Relaxed structures from a DFT study of the perfect screw dislocation in InP (F-43m)

They can include metastable forms and reference structures, such as a clean host or a free molecule. Learned potentials proposed many of the starting structures, and made any amorphous part.

A clean dipole's atoms and cell (144 In and 144 P atoms), relaxed in r2SCAN:
288
Lattice="22.0498 -20.4222 2.088 21.4651 20.4222 -2.0908 0 0 8.3535" pbc="T T T"
In 29.784 10.673 -0.813
In 27.366 7.268 -0.69
In 15.278 10.592 -0.729
P 15.274 13.145 -0.667
P 24.958 6.406 -0.571
In 20.116 7.204 -0.566
P 20.116 9.761 -0.572
P 27.369 9.825 -0.647
In 22.522 10.632 -0.544
In 17.678 13.998 -0.466
In 24.915 14.058 -0.465
P 22.511 13.186 -0.426
P 17.629 16.545 -0.211
P 24.861 16.61 -0.226
In 20.021 17.426 -0.147
P 2.062 -0.425 0.186
In 4.454 0.461 0.241
In 40.73 0.387 0.277
In 13.043 -2.991 0.424
P 38.336 -0.505 0.374
P 9.308 -0.405 0.433
P 4.42 3.009 0.472
P 32.512 -3.755 0.581
In 6.822 3.869 0.648
In 35.855 3.779 0.705
P 6.824 6.422 0.705
In 33.423 0.389 0.844
In 32.49 -6.315 0.855
P 33.434 2.947 0.932
P 35.839 6.341 0.855
In 9.24 7.245 0.954
In 11.65 10.65 1.041
In 30.997 7.245 1.132
In 10.733 -6.315 1.232
In 11.666 0.389 1.242
P 11.676 2.947 1.153
P 14.082 6.341 1.23
P 30.995 9.804 1.241
P 8.319 -7.187 1.431
In 14.097 3.78 1.38
In 28.579 3.869 1.439
P 28.581 6.422 1.381
In 16.495 7.187 1.414
P 16.493 9.743 1.375
P 10.755 -3.755 1.505
P 21.334 6.37 1.532
In 23.74 7.242 1.52
P 23.74 9.797 1.535
In 18.901 10.6 1.514
In 26.149 10.663 1.463
P 18.939 2.94 1.587
P 26.177 3.009 1.615
In 21.342 3.815 1.639
P 18.891 13.153 1.617
P 26.14 13.22 1.595
In 34.8 -2.992 1.663
P 16.579 -0.505 1.712
P 31.065 -0.405 1.653
In 21.292 14.027 1.678
In 5.791 -2.923 1.796
In 18.973 0.387 1.808
In 26.212 0.461 1.846
P 23.82 -0.425 1.902
P 21.24 16.576 1.914
In 23.635 17.459 1.899
P 21.533 -3.846 2.26
In 16.701 -3.024 2.277
In 23.928 -2.963 2.274
P 41.962 -0.459 2.328
P 5.671 -0.401 2.309
In 0.842 0.425 2.302
P 28.78 -3.786 2.44
In 21.635 -16.607 2.536
In 21.585 -6.395 2.496
P 14.306 -3.878 2.517
In 31.17 -2.886 2.509
In 37.08 0.338 2.523
In 8.06 0.476 2.525
P 19.231 -17.482 2.589
P 21.627 -14.052 2.644
P 24.032 -10.625 2.64
P 19.184 -7.269 2.558
P 26.432 -7.203 2.579
In 24.033 -13.181 2.655
In 19.194 -9.822 2.662
In 26.441 -9.759 2.712
In 28.845 -6.344 2.704
P 8.044 3.023 2.749
In 16.787 -13.235 2.762
P 16.785 -10.679 2.8
In 14.351 -6.422 2.767
P 34.694 -0.582 2.773
P 37.064 2.905 2.752
P 31.287 -10.618 2.933
P 33.705 -7.213 3.001
In 34.628 7.213 2.978
In 11.943 -9.772 3.135
In 32.207 3.816 3.077
P 10.455 6.376 3.08
In 10.45 3.817 3.185
P 32.213 6.377 3.182
P 12.864 9.773 3.168
P 11.948 -7.213 3.263
In 12.87 7.213 3.284
In 15.278 10.592 3.447
In 29.784 10.673 3.364
In 36.108 -6.423 3.497
P 12.937 -0.582 3.49
P 15.307 2.905 3.511
P 29.802 3.024 3.514
P 17.708 6.337 3.523
In 27.366 7.268 3.487
P 27.369 9.825 3.53
P 15.274 13.145 3.51
In 7.088 -6.344 3.561
In 17.714 3.778 3.647
P 24.958 6.406 3.606
In 20.116 7.204 3.611
P 20.116 9.761 3.605
In 22.522 10.632 3.632
P 36.064 -3.878 3.747
In 15.323 0.338 3.74
In 29.817 0.476 3.738
P 22.561 2.976 3.744
In 24.962 3.852 3.698
In 17.678 13.998 3.711
In 24.915 14.058 3.711
P 7.023 -3.786 3.825
In 9.412 -2.885 3.754
P 22.51 13.186 3.75
P 20.204 -0.459 3.934
In 38.458 -3.024 3.986
P 27.428 -0.401 3.955
In 22.599 0.425 3.963
P 17.629 16.545 3.966
P 24.861 16.61 3.951
In 20.021 17.426 4.029
In 20.313 -2.996 4.322
P 17.921 -3.877 4.386
P 25.153 -3.812 4.4
P 2.062 -0.425 4.363
In 4.454 0.46 4.418
In 27.548 -2.923 4.468
In 40.73 0.387 4.454
P 22.854 -17.446 4.608
P 22.803 -7.236 4.601
In 17.97 -6.424 4.641
In 25.207 -6.364 4.639
In 13.042 -2.992 4.601
P 38.336 -0.505 4.55
P 9.308 -0.405 4.61
P 4.42 3.009 4.649
In 18.006 -16.644 4.705
In 25.254 -16.57 4.653
P 25.25 -14.016 4.746
In 20.409 -13.218 4.741
P 20.408 -10.661 4.747
In 22.814 -9.79 4.719
P 18 -14.085 4.829
P 27.661 -10.598 4.821
P 15.566 -7.277 4.843
P 30.076 -7.187 4.833
P 32.512 -3.755 4.758
In 6.822 3.869 4.824
In 27.658 -13.154 4.864
In 15.571 -9.83 4.905
In 35.855 3.779 4.882
P 6.824 6.422 4.882
In 30.076 -9.749 4.986
In 32.49 -6.315 5.032
In 33.424 0.388 5.02
P 35.839 6.341 5.032
P 33.434 2.947 5.109
In 9.24 7.245 5.131
P 13.156 -10.649 5.185
In 11.65 10.65 5.218
P 11.677 2.948 5.33
In 30.997 7.245 5.309
In 10.733 -6.314 5.409
In 11.666 0.389 5.419
P 14.082 6.342 5.407
P 30.995 9.804 5.417
P 8.319 -7.187 5.608
In 14.097 3.78 5.557
In 28.579 3.869 5.615
P 28.581 6.422 5.558
In 16.495 7.187 5.591
P 16.493 9.743 5.552
In 26.149 10.663 5.639
P 10.754 -3.755 5.683
P 21.334 6.37 5.708
In 23.741 7.242 5.697
P 23.74 9.797 5.712
In 18.901 10.6 5.69
In 34.8 -2.992 5.84
P 31.065 -0.405 5.83
P 18.939 2.94 5.764
P 26.177 3.009 5.792
In 21.342 3.815 5.816
P 18.891 13.153 5.794
P 26.14 13.22 5.772
P 16.578 -0.505 5.889
In 21.292 14.027 5.855
In 5.791 -2.923 5.972
In 18.973 0.387 5.985
In 26.212 0.461 6.023
P 23.82 -0.425 6.078
P 21.24 16.576 6.091
In 23.635 17.459 6.076
P 21.532 -3.846 6.437
In 16.701 -3.024 6.454
In 23.927 -2.963 6.451
P 41.962 -0.459 6.505
P 5.671 -0.401 6.486
In 0.842 0.425 6.478
P 28.781 -3.786 6.616
In 21.635 -16.607 6.713
P 19.183 -7.269 6.734
In 21.585 -6.395 6.673
P 14.306 -3.878 6.693
In 31.17 -2.886 6.686
In 37.08 0.338 6.699
In 8.059 0.476 6.702
P 19.231 -17.482 6.766
P 21.627 -14.052 6.82
In 24.033 -13.18 6.831
P 24.032 -10.625 6.817
In 19.193 -9.822 6.838
P 26.432 -7.203 6.756
In 16.787 -13.235 6.938
In 26.441 -9.759 6.888
In 14.351 -6.422 6.944
In 28.845 -6.345 6.88
P 34.694 -0.582 6.949
P 37.064 2.905 6.928
P 8.044 3.024 6.926
P 16.785 -10.679 6.977
P 31.287 -10.618 7.11
P 33.705 -7.213 7.178
In 34.627 7.213 7.155
In 11.943 -9.772 7.312
In 32.207 3.816 7.254
P 10.455 6.377 7.257
P 12.864 9.773 7.345
P 11.948 -7.213 7.44
In 10.45 3.817 7.362
P 32.213 6.376 7.359
In 12.87 7.213 7.46
In 36.108 -6.423 7.673
In 7.087 -6.345 7.737
P 12.937 -0.582 7.667
P 15.307 2.905 7.687
P 29.802 3.023 7.691
P 17.708 6.337 7.7
In 17.714 3.778 7.824
P 36.064 -3.878 7.924
In 9.413 -2.886 7.93
In 15.323 0.338 7.917
In 29.817 0.476 7.915
P 22.561 2.976 7.921
In 24.962 3.852 7.875
P 7.024 -3.786 8.001
P 20.204 -0.459 8.111
P 27.428 -0.401 8.132
In 22.599 0.425 8.139
In 38.458 -3.024 8.162
In 20.313 -2.996 8.499
P 17.921 -3.877 8.563
P 25.153 -3.812 8.577
In 27.548 -2.923 8.645
P 22.854 -17.446 8.785
In 25.254 -16.57 8.83
P 22.803 -7.236 8.778
In 17.97 -6.424 8.818
In 25.207 -6.364 8.816
In 18.006 -16.644 8.882
P 25.25 -14.016 8.923
In 20.409 -13.218 8.918
P 20.408 -10.662 8.924
In 22.814 -9.79 8.896
P 18 -14.085 9.006
In 27.658 -13.154 9.041
P 27.661 -10.598 8.998
P 15.567 -7.277 9.02
P 30.076 -7.187 9.01
In 15.571 -9.83 9.082
In 30.076 -9.749 9.163
P 13.156 -10.649 9.361

A clean dipole's atoms and cell (144 In and 144 P atoms), relaxed in r2SCAN:
288
Lattice="22.1075 -20.4519 2.0873 21.4887 20.4519 -2.0897 0 0 8.3535" pbc="T T T"
In 31.321 10.642 -1.022
P 14.401 9.718 -0.794
P 28.896 9.847 -0.796
In 14.393 7.163 -0.703
P 26.493 6.429 -0.603
P 21.65 9.805 -0.568
In 16.807 10.589 -0.635
In 24.059 10.677 -0.612
P 16.806 13.146 -0.602
In 26.462 14.109 -0.637
P 19.253 6.375 -0.542
In 21.659 7.248 -0.521
P 24.051 13.236 -0.539
In 19.209 14.022 -0.509
In 19.283 3.823 -0.382
P 19.189 16.576 -0.346
In 21.586 17.462 -0.325
In 42.376 0.419 0.026
P 21.499 20.008 -0.025
In 6.023 0.499 0.107
In 31.26 0.553 0.183
P 26.752 -3.8 0.41
In 14.699 -3.075 0.412
P 5.918 3.037 0.416
In 37.412 3.748 0.449
In 29.164 -2.921 0.509
P 35.011 2.826 0.632
P 12.348 -4.047 0.738
In 8.327 3.849 0.678
In 12.285 -6.565 0.819
P 8.33 6.416 0.783
P 31.631 -7.217 0.86
In 32.554 7.228 0.921
P 10.75 9.777 1.02
P 32.552 9.79 1.03
In 10.747 7.212 1.132
P 9.838 -7.25 1.184
In 34.029 -6.371 1.237
P 33.992 -3.778 1.337
In 30.125 3.964 1.326
P 30.115 6.497 1.252
In 13.174 10.586 1.251
In 27.693 10.701 1.325
P 13.232 2.889 1.379
P 15.618 6.336 1.422
P 27.697 13.264 1.414
P 11.15 -0.614 1.52
In 18.027 7.201 1.531
In 25.283 7.282 1.49
P 18.021 9.759 1.469
P 25.28 9.84 1.464
In 20.429 10.632 1.522
In 15.583 13.999 1.47
P 4.944 -3.783 1.644
In 36.432 -3.033 1.637
In 7.342 -2.876 1.564
P 27.742 3.018 1.631
In 15.629 3.778 1.584
P 22.876 6.406 1.574
P 20.418 13.189 1.578
In 22.825 14.063 1.569
P 20.496 2.966 1.738
In 22.896 3.85 1.73
P 22.792 16.617 1.746
P 36.255 -0.487 1.975
In 13.46 0.381 2.003
In 27.705 0.456 1.977
P 18.202 -0.467 2.111
P 25.334 -0.417 2.062
In 20.593 0.421 2.06
In 38.693 0.385 2.088
In 2.386 0.457 2.083
P 7.238 -0.355 2.172
P 20.808 -17.485 2.405
In 23.209 -16.598 2.413
P 23.101 -3.837 2.39
In 18.283 -3.016 2.385
In 25.502 -2.952 2.446
P 15.884 -3.894 2.526
P 38.65 2.924 2.504
In 4.719 3.878 2.522
P 23.182 -14.043 2.564
In 18.329 -13.261 2.606
In 25.59 -13.174 2.644
In 20.735 -9.825 2.614
P 20.727 -7.267 2.559
In 23.133 -6.39 2.567
P 15.918 -14.139 2.711
P 18.326 -10.701 2.668
P 25.59 -10.614 2.672
P 28.004 -7.178 2.722
In 15.894 -6.449 2.666
P 30.462 -3.756 2.708
In 11.038 -3.02 2.697
In 27.998 -9.738 2.814
P 9.554 3.125 2.839
In 33.786 3.769 2.831
In 13.486 -9.858 2.886
P 13.489 -7.303 2.922
In 30.426 -6.329 2.907
P 33.784 6.339 2.953
In 9.485 0.589 3.088
In 31.282 0.586 3.135
In 31.331 10.669 3.156
P 35.286 -7.309 3.302
In 8.628 -6.332 3.317
P 11.985 6.346 3.272
P 31.351 3.121 3.387
In 11.989 3.775 3.393
In 28.905 7.294 3.386
P 14.383 9.761 3.387
P 28.908 9.853 3.392
P 8.664 -3.758 3.516
In 32.836 -3.019 3.527
In 14.395 7.197 3.477
In 16.799 10.605 3.541
In 26.46 14.098 3.533
P 19.244 6.357 3.636
P 26.497 6.439 3.573
P 21.647 9.794 3.608
In 24.056 10.668 3.566
P 16.791 13.164 3.573
P 24.051 13.225 3.635
P 37.681 -3.897 3.697
P 16.854 2.918 3.72
In 26.519 3.882 3.703
In 21.651 7.237 3.654
In 19.199 14.033 3.67
In 40.08 -3.018 3.837
In 3.704 -2.949 3.778
P 24.119 3.005 3.831
In 19.262 3.799 3.798
P 19.168 16.589 3.836
In 21.569 17.472 3.859
P 39.999 -0.468 4.111
P 29.035 -0.357 4.052
In 16.895 0.381 4.136
In 24.185 0.459 4.142
P 14.457 -0.488 4.249
P 3.536 -0.415 4.163
P 21.809 -0.442 4.16
In 35.258 0.381 4.222
In 42.391 0.42 4.162
In 5.908 0.456 4.248
P 21.463 20.019 4.164
P 24.427 -17.449 4.481
In 19.571 -16.65 4.515
P 19.499 -3.874 4.482
In 21.896 -2.988 4.46
In 19.52 -6.427 4.645
P 26.741 -3.784 4.583
In 14.634 -3.034 4.587
P 5.944 3.019 4.595
In 37.428 3.778 4.646
P 19.552 -14.092 4.678
P 26.803 -14.019 4.739
In 21.96 -13.212 4.659
P 21.955 -10.653 4.705
In 24.365 -9.778 4.746
P 17.116 -7.303 4.738
P 24.36 -7.219 4.675
In 29.14 -2.878 4.661
P 32.949 -0.614 4.704
In 14.711 -13.284 4.836
In 17.119 -9.859 4.771
In 26.769 -6.342 4.776
P 35.03 2.889 4.846
In 29.211 -13.169 4.925
P 14.714 -10.729 4.929
P 29.209 -10.613 4.919
P 12.194 -3.778 4.888
In 8.326 3.964 4.901
P 31.636 -7.249 5.039
In 12.231 -6.372 4.989
P 8.316 6.497 4.974
In 32.545 7.212 5.089
In 31.63 -9.808 5.154
P 10.752 9.791 5.2
P 32.547 9.777 5.199
In 10.755 7.228 5.307
P 9.833 -7.216 5.366
In 34.083 -6.566 5.404
P 30.127 6.417 5.439
P 34.145 -4.048 5.486
In 30.125 3.85 5.546
In 13.173 10.594 5.469
In 27.681 10.703 5.499
P 13.214 2.827 5.591
P 15.61 6.314 5.591
P 18.019 9.755 5.637
P 25.274 9.832 5.643
P 27.677 13.257 5.596
In 7.366 -2.923 5.715
P 22.871 6.406 5.749
In 18.019 7.193 5.704
In 25.278 7.273 5.669
In 20.428 10.631 5.695
P 20.423 13.19 5.746
In 15.582 13.991 5.666
In 22.831 14.068 5.74
P 4.953 -3.8 5.813
In 36.497 -3.077 5.811
P 27.716 3.038 5.809
In 15.614 3.748 5.769
P 20.498 2.965 5.91
In 22.898 3.852 5.901
P 22.807 16.625 5.911
In 9.462 0.551 6.04
In 27.821 0.499 6.117
P 18.195 -0.48 6.207
P 36.568 -0.536 6.178
P 25.42 -0.395 6.241
In 20.578 0.418 6.198
P 7.122 -0.416 6.299
In 38.9 0.4 6.269
In 2.369 0.456 6.295
In 13.355 0.344 6.435
In 18.268 -3.024 6.543
P 20.805 -17.488 6.574
In 23.204 -16.605 6.582
P 23.117 -3.826 6.578
In 25.518 -2.934 6.633
P 23.183 -14.049 6.738
P 20.734 -7.259 6.743
In 23.142 -6.382 6.749
P 15.872 -3.91 6.657
P 38.687 2.927 6.677
In 4.714 3.877 6.673
In 18.336 -13.248 6.786
In 25.59 -13.175 6.822
P 25.583 -10.619 6.846
In 20.741 -9.816 6.795
In 15.889 -6.464 6.824
P 30.411 -3.796 6.849
P 15.928 -14.116 6.903
P 18.332 -10.689 6.853
P 27.989 -7.204 6.892
In 13.48 -9.866 7.021
In 27.996 -9.763 6.986
P 13.477 -7.308 7.018
P 32.948 -0.614 6.966
P 9.543 2.986 6.968
In 33.74 3.779 7.034
In 30.404 -6.355 7.069
In 11.042 -3.129 7.129
P 33.768 6.347 7.135
In 32.84 -3.13 7.448
P 11.97 6.339 7.443
In 8.606 -6.352 7.509
In 11.941 3.773 7.544
In 28.895 7.296 7.531
P 35.276 -7.302 7.56
P 11.15 -0.613 7.611
P 31.342 2.99 7.61
P 8.614 -3.794 7.73
P 37.671 -3.908 7.92
In 3.72 -2.936 7.946
P 16.886 2.933 7.901
In 26.51 3.873 7.907
In 40.067 -3.023 8.035
P 24.107 3.003 8.007
In 35.152 0.343 8.142
P 3.623 -0.397 8.338
P 21.772 -0.435 8.326
P 28.92 -0.414 8.278
In 17.101 0.405 8.308
In 24.166 0.454 8.284
P 14.77 -0.534 8.4
P 39.994 -0.479 8.372
In 21.878 -2.982 8.631
P 24.418 -17.447 8.659
In 19.593 -16.632 8.694
P 19.477 -3.865 8.654
In 21.969 -13.208 8.833
In 19.507 -6.421 8.82
P 19.563 -14.081 8.854
P 26.806 -14.017 8.916
P 21.96 -10.652 8.881
In 17.105 -9.851 8.95
In 24.369 -9.781 8.925
P 17.099 -7.291 8.917
P 24.362 -7.224 8.854
In 14.696 -13.261 9.017
In 26.771 -6.354 8.953
In 29.208 -13.145 9.135
P 14.689 -10.696 9.106
P 29.214 -10.591 9.108
In 31.641 -9.785 9.335

A clean dipole's atoms and cell (144 In and 144 P atoms), relaxed in r2SCAN:
288
Lattice="22.0782 -20.4362 2.3914 21.4779 20.4362 -2.0177 0 0 8.3535" pbc="T T T"
In 31.307 10.624 -0.828
P 14.386 9.737 -0.665
P 28.894 9.787 -0.673
In 14.383 7.178 -0.6
In 16.796 10.594 -0.497
In 24.054 10.663 -0.491
In 26.452 14.083 -0.488
P 19.245 6.373 -0.434
In 21.651 7.243 -0.425
P 21.644 9.798 -0.441
P 16.788 13.149 -0.419
P 24.041 13.219 -0.39
In 19.19 14.022 -0.34
In 21.546 17.453 -0.152
P 19.146 16.574 -0.142
P 21.425 19.997 0.145
In 5.997 0.493 0.181
P 39.888 -0.471 0.526
In 42.282 0.412 0.481
P 5.909 3.035 0.453
In 14.681 -3.07 0.559
In 29.097 -2.894 0.688
In 35.015 0.326 0.71
In 8.316 3.849 0.731
In 37.398 3.767 0.791
P 8.328 6.415 0.815
P 12.329 -4.043 0.869
P 32.624 -0.586 0.947
P 34.989 2.895 0.915
In 12.273 -6.561 0.971
In 32.543 7.202 1.123
P 10.755 9.775 1.076
P 31.628 -7.219 1.202
In 30.13 3.805 1.212
In 10.743 7.212 1.195
P 32.529 9.765 1.23
In 31.614 -9.779 1.332
P 9.826 -7.252 1.304
P 30.126 6.367 1.296
In 13.17 10.588 1.401
In 27.69 10.668 1.443
P 13.22 2.889 1.461
P 15.61 6.336 1.519
P 11.136 -0.612 1.626
P 27.721 3.016 1.63
In 18.018 7.202 1.638
In 25.276 7.264 1.567
P 18.014 9.758 1.601
P 25.273 9.821 1.582
P 27.684 13.233 1.565
In 34.029 -6.435 1.732
P 4.934 -3.793 1.729
In 7.329 -2.879 1.66
In 15.614 3.779 1.68
P 22.865 6.404 1.668
In 20.421 10.628 1.651
P 20.406 13.182 1.738
In 15.574 13.995 1.669
In 22.812 14.052 1.718
P 20.479 2.968 1.832
In 22.878 3.852 1.797
In 27.754 0.471 1.886
P 22.766 16.603 1.91
P 33.993 -3.888 1.965
P 25.366 -0.406 2.105
In 13.443 0.387 2.113
In 36.389 -3.039 2.215
P 18.178 -0.464 2.233
P 7.22 -0.356 2.246
In 2.338 0.446 2.158
In 20.566 0.427 2.167
In 18.26 -3.01 2.547
P 23.079 -3.824 2.571
In 25.472 -2.926 2.633
In 4.71 3.874 2.553
P 20.771 -17.471 2.71
In 23.173 -16.591 2.729
P 15.864 -3.891 2.677
P 36.267 -0.514 2.743
In 38.663 0.376 2.652
P 23.155 -14.035 2.846
P 20.715 -7.254 2.767
In 15.878 -6.445 2.845
In 23.121 -6.377 2.796
In 11.02 -3.015 2.823
P 15.908 -14.109 2.933
In 18.318 -13.242 2.855
In 25.562 -13.165 2.945
P 18.314 -10.684 2.885
P 25.567 -10.605 2.945
In 20.722 -9.812 2.853
P 30.443 -3.763 2.944
P 38.622 2.932 2.855
P 9.544 3.124 2.895
P 27.986 -7.17 2.992
In 33.777 3.765 3.043
In 13.474 -9.856 3.06
In 27.973 -9.728 3.114
P 13.474 -7.301 3.078
In 30.408 -6.32 3.226
In 31.354 0.374 3.184
In 9.462 0.593 3.171
P 31.354 2.934 3.249
P 33.755 6.329 3.179
P 11.982 6.341 3.338
In 31.318 10.649 3.347
In 8.62 -6.332 3.431
In 28.913 7.239 3.416
In 11.976 3.773 3.471
P 14.391 9.741 3.514
P 28.904 9.802 3.503
P 8.646 -3.757 3.62
P 26.495 6.42 3.643
In 14.392 7.184 3.581
In 26.502 3.867 3.728
P 19.233 6.358 3.743
P 21.638 9.79 3.736
In 16.799 10.598 3.681
In 24.048 10.655 3.686
In 26.448 14.071 3.686
P 35.248 -7.293 3.837
P 16.837 2.922 3.82
In 21.64 7.234 3.753
P 16.789 13.152 3.758
P 24.036 13.211 3.785
In 19.191 14.025 3.838
In 3.691 -2.957 3.864
P 24.1 3.007 3.893
In 19.244 3.802 3.893
P 28.994 -0.416 3.984
P 19.146 16.577 4.036
In 21.545 17.455 4.028
In 32.727 -3.005 4.051
P 3.511 -0.421 4.232
In 24.173 0.463 4.178
P 37.611 -3.892 4.286
P 21.796 -0.439 4.258
In 16.873 0.387 4.256
In 5.885 0.451 4.316
P 21.435 20 4.335
In 40.005 -3.012 4.359
P 14.437 -0.486 4.365
P 19.476 -3.868 4.648
In 21.868 -2.978 4.631
P 5.935 3.016 4.63
In 14.615 -3.028 4.733
P 39.898 -0.47 4.703
In 42.297 0.411 4.66
P 24.387 -17.439 4.806
In 19.55 -16.632 4.815
In 19.504 -6.42 4.847
P 26.7 -3.784 4.783
P 19.534 -14.074 4.935
In 21.941 -13.2 4.936
P 17.101 -7.296 4.922
P 24.342 -7.211 4.911
In 29.093 -2.894 4.864
In 35.012 0.327 4.886
In 8.315 3.966 4.95
P 26.775 -14.006 5.045
In 14.697 -13.274 5.048
P 21.937 -10.642 4.95
In 17.104 -9.851 4.982
In 24.346 -9.77 5.014
In 26.753 -6.341 5.04
P 12.176 -3.775 5.017
In 37.398 3.767 4.973
P 8.315 6.498 5.003
P 14.699 -10.72 5.111
In 12.219 -6.367 5.137
P 32.622 -0.586 5.123
P 34.989 2.896 5.093
P 29.192 -10.591 5.226
In 29.181 -13.148 5.255
In 32.542 7.203 5.297
P 10.758 9.789 5.25
P 31.628 -7.218 5.377
In 30.13 3.806 5.389
In 10.751 7.229 5.366
P 32.528 9.766 5.402
In 31.612 -9.777 5.505
P 9.822 -7.219 5.484
P 30.126 6.367 5.472
In 13.172 10.596 5.577
In 27.684 10.656 5.62
P 13.202 2.823 5.675
P 15.601 6.314 5.7
In 25.274 7.259 5.743
P 27.667 13.216 5.746
In 7.349 -2.923 5.815
P 27.721 3.017 5.809
P 22.864 6.401 5.842
In 18.01 7.192 5.816
P 18.012 9.751 5.778
P 25.268 9.815 5.759
In 20.419 10.627 5.828
In 15.575 13.997 5.846
In 34.029 -6.435 5.907
P 4.94 -3.81 5.901
In 15.598 3.75 5.872
P 20.41 13.183 5.915
In 22.817 14.056 5.895
P 20.48 2.967 6.003
In 22.878 3.849 5.969
P 33.993 -3.889 6.14
In 27.756 0.472 6.07
In 9.443 0.551 6.124
P 22.778 16.61 6.084
P 18.182 -0.477 6.325
P 25.368 -0.402 6.295
In 20.565 0.422 6.3
In 36.389 -3.04 6.39
P 7.099 -0.414 6.375
In 2.352 0.448 6.368
In 13.334 0.346 6.548
In 18.247 -3.016 6.704
In 4.708 3.872 6.704
P 15.853 -3.904 6.808
P 23.082 -3.822 6.757
In 25.475 -2.923 6.814
In 38.662 0.372 6.824
P 20.769 -17.472 6.885
In 23.171 -16.596 6.903
P 36.266 -0.515 6.917
P 23.16 -14.038 7.021
In 18.316 -13.24 7.035
In 20.722 -9.81 7.035
P 20.715 -7.252 6.952
In 15.876 -6.456 7.003
In 23.121 -6.376 6.977
P 38.625 2.927 7.032
P 9.533 2.994 7.023
P 15.907 -14.109 7.121
In 25.565 -13.161 7.123
P 18.314 -10.682 7.07
P 25.567 -10.603 7.12
P 30.443 -3.764 7.12
In 13.47 -9.856 7.196
P 13.463 -7.3 7.173
P 27.988 -7.18 7.166
In 33.779 3.771 7.219
In 27.979 -9.741 7.287
In 11.027 -3.126 7.255
In 30.408 -6.323 7.403
In 31.359 0.377 7.361
P 31.357 2.938 7.426
P 33.755 6.336 7.356
P 11.966 6.344 7.509
In 8.598 -6.356 7.622
In 11.929 3.78 7.62
In 28.907 7.228 7.594
P 11.127 -0.608 7.718
P 8.596 -3.797 7.832
P 26.488 6.413 7.82
In 26.494 3.86 7.906
P 35.249 -7.287 8.014
In 3.704 -2.943 8.035
P 16.872 2.931 8.001
P 24.091 3.003 8.07
In 19.266 3.822 8.068
In 32.728 -3.005 8.227
P 29.001 -0.416 8.161
P 3.595 -0.403 8.419
P 21.749 -0.431 8.436
In 17.083 0.407 8.424
In 24.14 0.458 8.356
P 37.61 -3.89 8.464
In 40.004 -3.012 8.538
P 14.753 -0.534 8.514
P 19.454 -3.858 8.821
In 21.852 -2.972 8.805
P 24.384 -17.436 8.983
In 19.552 -16.633 8.992
In 19.492 -6.412 9.024
P 26.705 -3.786 8.959
P 19.536 -14.077 9.11
In 21.943 -13.203 9.11
P 21.941 -10.645 9.126
P 17.084 -7.281 9.101
P 24.347 -7.213 9.088
P 26.777 -14.006 9.222
In 14.69 -13.246 9.225
In 17.093 -9.84 9.16
In 24.349 -9.771 9.192
In 26.757 -6.344 9.213
P 14.677 -10.683 9.287
P 29.189 -10.581 9.415
In 29.177 -13.134 9.465
